Relaxed crystal structures

PdIn11W12O48 (Cm), relaxed in r2SCAN+U:
{"group": "Cm", "cell": {"a": 13.304, "b": 13.548, "c": 9.663, "beta": 89.65}, "sites": [["Pd", "2a", -0.0004, 0, 0.0008], ["In", "2a", -0.0033, 0, 0.3324], ["In", "2a", 1.0019, 0, 0.6678], ["In", "2a", 0.5021, 0, 0.0008], ["In", "2a", 0.5005, 0, 0.3323], ["In", "2a", 0.501, 0, 0.6679], ["In", "4b", 0.2499, 0.2534, 0.0003], ["In", "4b", 0.2507, 0.2514, 0.3331], ["In", "4b", 0.2493, 0.2507, 0.6666], ["W", "2a", 0.25, 0, 0.1599], ["W", "2a", 0.2512, 0, 0.4933], ["W", "2a", 0.2487, 0, 0.8275], ["W", "2a", 0.7518, 0, 0.1659], ["W", "2a", 0.749, 0, 0.5003], ["W", "2a", 0.7504, 0, 0.8324], ["W", "4b", 0, 0.2471, 0.1661], ["W", "4b", 0, 0.2502, 0.5001], ["W", "4b", -0.0001, 0.2471, 0.8347], ["O", "2a", 0.1147, 0, 0.1821], ["O", "2a", 0.1093, 0, 0.4978], ["O", "2a", 0.1084, 0, 0.8407], ["O", "2a", 0.8935, 0, 0.163], ["O", "2a", 0.8921, 0, 0.5015], ["O", "2a", 0.8865, 0, 0.8177], ["O", "2a", 0.3951, 0, 0.1674], ["O", "2a", 0.3931, 0, 0.5022], ["O", "2a", 0.3903, 0, 0.8378], ["O", "2a", 0.6082, 0, 0.167], ["O", "2a", 0.6057, 0, 0.4972], ["O", "2a", 0.6043, 0, 0.8324], ["O", "4b", 0.143, 0.2483, 0.1672], ["O", "4b", 0.143, 0.247, 0.4988], ["O", "4b", 0.1432, 0.2466, 0.8343], ["O", "4b", 0.8571, 0.2482, 0.166], ["O", "4b", 0.857, 0.2504, 0.5007], ["O", "4b", 0.8567, 0.25, 0.8333], ["O", "4b", -0.0004, 0.1568, 0.0002], ["O", "4b", -0.0011, 0.1578, 0.3339], ["O", "4b", 0.0009, 0.1578, 0.6668], ["O", "4b", 0.5004, 0.1609, 0.0001], ["O", "4b", 0.5001, 0.1602, 0.3329], ["O", "4b", 0.5002, 0.16, 0.6678], ["O", "4b", 0.251, 0.0923, 0.0105], ["O", "4b", 0.2558, 0.0911, 0.3257], ["O", "4b", 0.2496, 0.0898, 0.6651], ["O", "4b", 0.7488, 0.0905, -0.0009], ["O", "4b", 0.7506, 0.0912, 0.333], ["O", "4b", 0.7443, 0.0919, 0.6636]]}

MnIn11W12O48 (Cmmm), relaxed in r2SCAN+U:
{"group": "Cmmm", "cell": {"a": 13.261, "b": 13.485, "c": 9.68}, "sites": [["Mn", "2a", 0, 0, 0], ["In", "4k", 0, 0, 0.3311], ["In", "2b", 0.5, 0, 0], ["In", "4l", 0, 0.5, 0.3319], ["In", "4e", 0.25, 0.25, 0], ["In", "8m", 0.25, 0.25, 0.3332], ["W", "8o", 0.2481, 0, 0.1659], ["W", "4h", 0.2499, 0, 0.5], ["W", "8n", 0, 0.2461, 0.1664], ["W", "4j", 0, 0.2504, 0.5], ["O", "8o", 0.1061, 0, 0.1621], ["O", "4h", 0.1069, 0, 0.5], ["O", "8o", 0.3926, 0, 0.1662], ["O", "4h", 0.3933, 0, 0.5], ["O", "16r", 0.1428, 0.2474, 0.1665], ["O", "8q", 0.1427, 0.2504, 0.5], ["O", "4i", 0, 0.1524, 0], ["O", "8n", 0, 0.1577, 0.3343], ["O", "4i", 0, 0.3373, 0], ["O", "8n", 0, 0.3398, 0.3307], ["O", "8p", 0.2512, 0.0915, 0], ["O", "16r", 0.2496, 0.0913, 0.3333]]}

CuIn11W12O48 (Cm), relaxed in r2SCAN+U:
{"group": "Cm", "cell": {"a": 13.277, "b": 13.531, "c": 9.646, "beta": 89.88}, "sites": [["Cu", "2a", -0.0016, 0, -0.0004], ["In", "2a", 0.9978, 0, 0.3304], ["In", "2a", -0.0004, 0, 0.6697], ["In", "2a", 0.5009, 0, 0.0001], ["In", "2a", 0.5023, 0, 0.3322], ["In", "2a", 0.5016, 0, 0.6683], ["In", "4b", 0.2499, 0.2506, -0.0002], ["In", "4b", 0.2501, 0.2531, 0.3334], ["In", "4b", 0.2498, 0.2517, 0.6662], ["W", "2a", 0.2488, 0, 0.1602], ["W", "2a", 0.2506, 0, 0.4947], ["W", "2a", 0.2477, 0, 0.8296], ["W", "2a", 0.7535, 0, 0.1648], ["W", "2a", 0.7502, 0, 0.5003], ["W", "2a", 0.7527, 0, 0.8342], ["W", "4b", 0, 0.2453, 0.1652], ["W", "4b", 0, 0.2505, 0.5], ["W", "4b", -0.0001, 0.2453, 0.8348], ["O", "2a", 0.1118, 0, 0.1745], ["O", "2a", 0.1079, 0, 0.4997], ["O", "2a", 0.1086, 0, 0.8345], ["O", "2a", 0.8938, 0, 0.1612], ["O", "2a", 0.893, 0, 0.5005], ["O", "2a", 0.8915, 0, 0.8325], ["O", "2a", 0.3925, 0, 0.1705], ["O", "2a", 0.394, 0, 0.5009], ["O", "2a", 0.3916, 0, 0.832], ["O", "2a", 0.6078, 0, 0.1659], ["O", "2a", 0.6069, 0, 0.4995], ["O", "2a", 0.6066, 0, 0.8336], ["O", "4b", 0.1434, 0.2456, 0.1672], ["O", "4b", 0.1429, 0.2494, 0.4995], ["O", "4b", 0.1433, 0.2458, 0.8328], ["O", "4b", 0.8567, 0.25, 0.1668], ["O", "4b", 0.8571, 0.2489, 0.5], ["O", "4b", 0.8567, 0.2496, 0.8326], ["O", "4b", -0.0005, 0.1531, 0.0001], ["O", "4b", 0.9991, 0.1574, 0.3337], ["O", "4b", 0.0001, 0.1574, 0.6662], ["O", "4b", 0.5004, 0.1621, 0.0001], ["O", "4b", 0.5005, 0.1605, 0.3317], ["O", "4b", 0.5003, 0.1605, 0.6683], ["O", "4b", 0.2515, 0.09, -0.0019], ["O", "4b", 0.2521, 0.0923, 0.345], ["O", "4b", 0.2504, 0.0908, 0.6553], ["O", "4b", 0.7484, 0.0917, 0.9996], ["O", "4b", 0.7504, 0.0907, 0.333], ["O", "4b", 0.7486, 0.0912, 0.6658]]}

CuIn11W12O48 (C2/m), relaxed in r2SCAN+U:
{"group": "C2/m", "cell": {"a": 13.277, "b": 13.532, "c": 11.681, "beta": 124.35}, "sites": [["Cu", "2a", 0, 0, 0], ["In", "2b", 0, 0.5, 0], ["In", "4i", 0.1621, 0, 0.329], ["In", "4i", 0.6679, 0, 0.3331], ["In", "4e", 0.25, 0.25, 0], ["In", "8j", 0.4172, 0.252, 0.3336], ["W", "4i", 0.3322, 0, 0.1659], ["W", "4i", 0.8359, 0, 0.1647], ["W", "2d", 0, 0.5, 0.5], ["W", "2c", 0, 0, 0.5], ["W", "8j", 0.0827, 0.2458, 0.1652], ["W", "4f", 0.25, 0.25, 0.5], ["O", "4i", 0.2005, 0, 0.1765], ["O", "4i", 0.9728, 0, 0.1562], ["O", "4i", 0.4793, 0, 0.1712], ["O", "4i", 0.6912, 0, 0.165], ["O", "4i", 0.3554, 0, 0.4977], ["O", "4i", 0.1427, 0, 0.5], ["O", "8j", 0.2272, 0.2473, 0.1675], ["O", "8j", 0.9401, 0.2485, 0.1668], ["O", "8j", 0.3926, 0.2513, 0.4994], ["O", "4g", 0, 0.1538, 0], ["O", "4g", 0, 0.3384, 0], ["O", "8j", 0.2534, 0.0908, 0.0031], ["O", "8j", 0.1662, 0.1575, 0.334], ["O", "8j", 0.6658, 0.1603, 0.3315], ["O", "8j", 0.4254, 0.0921, 0.346], ["O", "8j", 0.9177, 0.0905, 0.3324]]}

CuIn11W12O48 (P1), relaxed in HSE06:
{"group": "P1", "cell": {"a": 9.688, "b": 9.689, "c": 11.344, "alpha": 114.12, "beta": 114.05, "gamma": 92.51}, "sites": [["Cu", "1a", 0, 0, 0], ["In", "1a", 0.0029, 0.5079, 0.9999], ["In", "1a", 0.1963, 0.1542, 0.3221], ["In", "1a", 0.2022, 0.6597, 0.3332], ["In", "1a", 0.3313, 0.3416, 0.6629], ["In", "1a", 0.3369, 0.8392, 0.6664], ["In", "1a", 0.535, 0.9943, 1], ["In", "1a", 0.5366, 0.4923, 0.9994], ["In", "1a", 0.6706, 0.1751, 0.3333], ["In", "1a", 0.6758, 0.6691, 0.3351], ["In", "1a", 0.8704, 0.3276, 0.6664], ["In", "1a", 0.8699, 0.8351, 0.6767], ["W", "1a", 0.0152, 0.9955, 0.4909], ["W", "1a", 0.0159, 0.5086, 0.5039], ["W", "1a", 0.194, 0.1753, 0.8513], ["W", "1a", 0.2002, 0.682, 0.862], ["W", "1a", 0.3398, 0.3222, 0.143], ["W", "1a", 0.3465, 0.8266, 0.1529], ["W", "1a", 0.5226, 0.5029, 0.5065], ["W", "1a", 0.5262, 0.006, 0.5116], ["W", "1a", 0.6699, 0.157, 0.8066], ["W", "1a", 0.6905, 0.6732, 0.8437], ["W", "1a", 0.8613, 0.3232, 0.1642], ["W", "1a", 0.8683, 0.85, 0.1984], ["O", "1a", 0.019, 0.1751, 0.6669], ["O", "1a", 0.0208, 0.6805, 0.6741], ["O", "1a", 0.0247, 0.3188, 0.3216], ["O", "1a", 0.043, 0.5349, 0.8385], ["O", "1a", 0.0451, 0.8166, 0.3411], ["O", "1a", 0.052, 0.0351, 0.8389], ["O", "1a", 0.1528, 0.1389, 0.4888], ["O", "1a", 0.1605, 0.6357, 0.4956], ["O", "1a", 0.1669, 0.3577, 0.9978], ["O", "1a", 0.1699, 0.8565, 0.0054], ["O", "1a", 0.1866, 0.5003, 0.674], ["O", "1a", 0.1926, 0.9971, 0.6672], ["O", "1a", 0.2102, 0.6911, 0.1622], ["O", "1a", 0.2147, 0.1995, 0.1632], ["O", "1a", 0.3296, 0.3111, 0.8362], ["O", "1a", 0.3312, 0.8085, 0.8385], ["O", "1a", 0.3505, 0.0048, 0.3325], ["O", "1a", 0.3556, 0.5104, 0.3352], ["O", "1a", 0.3707, 0.3586, 0.4958], ["O", "1a", 0.3758, 0.6488, 0.0025], ["O", "1a", 0.3765, 0.1494, 0.9977], ["O", "1a", 0.3832, 0.8626, 0.5072], ["O", "1a", 0.4922, 0.9722, 0.1626], ["O", "1a", 0.4936, 0.1837, 0.663], ["O", "1a", 0.4942, 0.4716, 0.1633], ["O", "1a", 0.4979, 0.6684, 0.6521], ["O", "1a", 0.5231, 0.331, 0.336], ["O", "1a", 0.5241, 0.8297, 0.3363], ["O", "1a", 0.5391, 0.5216, 0.8236], ["O", "1a", 0.5486, 0.0187, 0.8262], ["O", "1a", 0.6616, 0.1479, 0.5074], ["O", "1a", 0.6679, 0.6432, 0.5066], ["O", "1a", 0.6815, 0.3355, 0.9936], ["O", "1a", 0.6837, 0.8401, 0.0099], ["O", "1a", 0.6878, 0.4799, 0.6519], ["O", "1a", 0.7069, 0.9832, 0.6633], ["O", "1a", 0.7122, 0.1937, 0.1691], ["O", "1a", 0.716, 0.6943, 0.1748], ["O", "1a", 0.8158, 0.798, 0.8251], ["O", "1a", 0.8219, 0.3046, 0.8261], ["O", "1a", 0.8305, 0.0208, 0.342], ["O", "1a", 0.84, 0.5026, 0.3244], ["O", "1a", 0.8561, 0.1643, 0.0023], ["O", "1a", 0.8561, 0.6638, 0.0094], ["O", "1a", 0.8755, 0.3595, 0.4956], ["O", "1a", 0.8805, 0.8558, 0.4986], ["O", "1a", 0.9892, 0.9748, 0.1751], ["O", "1a", 0.9967, 0.4762, 0.1691]]}

In11CrW12O48 (Fmmm), relaxed in r2SCAN+U:
{"group": "Fmmm", "cell": {"a": 13.229, "b": 13.481, "c": 19.356}, "sites": [["In", "4a", 0, 0, 0], ["In", "8e", 0.25, 0.25, 0], ["In", "8i", 0, 0, 0.1661], ["In", "8i", 0, 0, 0.3356], ["In", "16j", 0.25, 0.25, 0.1665], ["Cr", "4b", 0, 0, 0.5], ["W", "8c", 0, 0.25, 0.25], ["W", "8d", 0.25, 0, 0.25], ["W", "16m", 0, 0.2464, 0.4172], ["W", "16n", 0.2477, 0, 0.4172], ["O", "8h", 0, 0.1619, 0], ["O", "8h", 0, 0.3481, 0], ["O", "16l", 0.1432, 0.25, 0.25], ["O", "16m", 0, 0.1573, 0.3328], ["O", "16m", 0, 0.1601, 0.1657], ["O", "16n", 0.1032, 0, 0.4233], ["O", "16n", 0.1068, 0, 0.2498], ["O", "16n", 0.1082, 0, 0.0829], ["O", "16o", 0.2486, 0.0916, 0], ["O", "32p", 0.1431, 0.2481, 0.4166], ["O", "32p", 0.2477, 0.0909, 0.3339]]}

InWO4 (P2/c), relaxed in r2SCAN+U:
{"group": "P2/c", "cell": {"a": 4.888, "b": 5.786, "c": 5.081, "beta": 91.95}, "sites": [["In", "2f", 0.5, 0.6837, 0.25], ["W", "2e", 0, 0.1746, 0.25], ["O", "4g", 0.2211, 0.9047, 0.4554], ["O", "4g", 0.2608, 0.3837, 0.3981]]}

CuIn11W12O48 (Fmmm), relaxed in r2SCAN+U:
{"group": "Fmmm", "cell": {"a": 13.305, "b": 13.615, "c": 19.218}, "sites": [["Cu", "4a", 0, 0, 0], ["In", "4b", 0, 0, 0.5], ["In", "8e", 0.25, 0.25, 0], ["In", "8i", 0, 0, 0.1641], ["In", "8i", 0, 0, 0.3327], ["In", "16j", 0.25, 0.25, 0.167], ["W", "8c", 0, 0.25, 0.25], ["W", "8d", 0.25, 0, 0.25], ["W", "16m", 0, 0.2478, 0.0823], ["W", "16n", 0.2482, 0, 0.0824], ["O", "8h", 0, 0.1585, 0], ["O", "8h", 0, 0.3409, 0], ["O", "16l", 0.143, 0.25, 0.25], ["O", "16m", 0, 0.1584, 0.1665], ["O", "16m", 0, 0.1595, 0.3333], ["O", "16n", 0.1071, 0, 0.2486], ["O", "16n", 0.1073, 0, 0.4148], ["O", "16n", 0.1111, 0, 0.0855], ["O", "16o", 0.2478, 0.4098, 0], ["O", "32p", 0.1439, 0.2493, 0.0839], ["O", "32p", 0.2485, 0.0912, 0.3274]]}

CuIn11W12O48 (Cm), relaxed in r2SCAN+U:
{"group": "Cm", "cell": {"a": 13.232, "b": 13.584, "c": 11.739, "beta": 124.46}, "sites": [["Cu", "2a", 0.3243, 0, 0.1566], ["W", "2a", 0.0066, 0, 0.0037], ["In", "2a", 0.4948, 0, 0.0046], ["In", "2a", 0.1675, 0, 0.333], ["In", "2a", 0.6559, 0, 0.3287], ["In", "2a", 0.3338, 0, 0.6674], ["In", "2a", 0.8333, 0, 0.6673], ["In", "4b", 0.2497, 0.2541, -0.001], ["In", "4b", 0.4169, 0.254, 0.3335], ["In", "4b", 0.5836, 0.2497, 0.6667], ["W", "2a", 0.8317, 0, 0.1659], ["W", "2a", 0.4944, 0, 0.4897], ["W", "2a", -0.0011, 0, 0.5019], ["W", "2a", 0.6635, 0, 0.8307], ["W", "2a", 0.1705, 0, 0.8398], ["W", "4b", 0.0836, 0.2485, 0.1672], ["W", "4b", 0.2503, 0.2496, 0.5], ["W", "4b", 0.4162, 0.2518, 0.8318], ["O", "2a", 0.176, 0, 0.1502], ["O", "2a", 0.9748, 0, 0.1586], ["O", "2a", 0.4723, 0, 0.1657], ["O", "2a", 0.69, 0, 0.166], ["O", "2a", 0.3574, 0, 0.505], ["O", "2a", 0.646, 0, 0.505], ["O", "2a", 0.1419, 0, 0.5004], ["O", "2a", 0.8525, 0, 0.4946], ["O", "2a", 0.021, 0, 0.8376], ["O", "2a", 0.8217, 0, 0.8488], ["O", "2a", 0.3086, 0, 0.8285], ["O", "2a", 0.5261, 0, 0.8387], ["O", "4b", 0.2267, 0.2452, 0.1657], ["O", "4b", 0.9397, 0.2478, 0.1661], ["O", "4b", 0.3937, 0.2535, 0.501], ["O", "4b", 0.1078, 0.2463, 0.501], ["O", "4b", 0.0591, 0.2518, 0.8323], ["O", "4b", 0.7737, 0.2448, 0.8324], ["O", "4b", -0.0002, 0.1516, -0.0009], ["O", "4b", 0.5002, 0.1629, 0.0002], ["O", "4b", 0.2331, 0.0989, 0.9654], ["O", "4b", 0.7494, 0.0903, -0.0005], ["O", "4b", 0.1681, 0.1575, 0.3342], ["O", "4b", 0.6655, 0.1613, 0.3311], ["O", "4b", 0.4308, 0.0985, 0.3651], ["O", "4b", 0.9178, 0.09, 0.3326], ["O", "4b", 0.8327, 0.1582, 0.665], ["O", "4b", 0.3347, 0.16, 0.6684], ["O", "4b", 0.5845, 0.0895, 0.6659], ["O", "4b", 0.082, 0.0896, 0.6699]]}
